Relaxed point defects in Sc3Te2Se (C2/m)

Each is one defect in a periodic cell, named by the atoms that it adds and removes. Nearby atoms may have rearranged, and its site needn't be the most stable one. Unless it was free, the lattice is the bulk crystal's, which may come from another functional.

One Se vacancy (Sc24Se7Te16, net moment 5.8 μB), relaxed in r2SCAN:
47
Lattice="5.8598 -6.0978 -6.6472 5.8598 6.0978 -6.6472 2.3435 24.3911 13.299" pbc="T T T"
Sc 8.591 2.114 -8.599
Sc 8.234 -2.21 -8.5
Sc 11.879 8.223 -8.463
Te 5.878 -1.928 -6.661
Te 5.897 1.963 -6.667
Te 9.357 4.17 -6.632
Te 9.338 8.06 -6.626
Sc 7.001 3.887 -4.793
Sc 10.558 9.965 -4.809
Sc 7.207 0.089 -4.749
Sc 6.644 8.212 -4.695
Te 4.688 0.009 -3.323
Se 4.688 4.061 -3.323
Te 8.201 6.119 -3.314
Se 8.206 10.144 -3.31
Se 11.719 16.253 -3.321
Sc 5.593 6.408 -1.994
Sc 5.713 9.781 -1.979
Sc 2.169 0.089 -1.897
Sc 9.201 12.311 -1.865
Sc 12.711 18.394 -1.881
Sc 9.38 16.081 -1.844
Te 3.528 6.057 0.019
Te 7.035 8.085 0.012
Te 7.008 12.138 -0.021
Te 7.014 16.393 -0.023
Te 10.571 18.235 0.027
Sc 4.52 8.24 1.839
Sc 8.018 14.34 1.815
Sc 11.56 20.419 1.822
Sc 8.199 22.179 1.85
Sc 4.868 12.297 1.887
Sc 8.378 18.409 1.871
Sc 11.986 24.701 2
Se 2.336 8.159 3.33
Se 5.86 14.248 3.327
Te 5.86 18.3 3.327
Se 9.383 20.355 3.323
Te 9.378 24.412 3.32
Sc 3.701 14.34 4.838
Sc 7.021 16.063 4.815
Sc 7.199 20.436 4.814
Te 8.191 18.252 6.634
Te 4.684 20.281 6.641
Te 4.706 16.393 6.676
Sc 6.006 21.977 8.632
Se 3.513 22.339 9.963
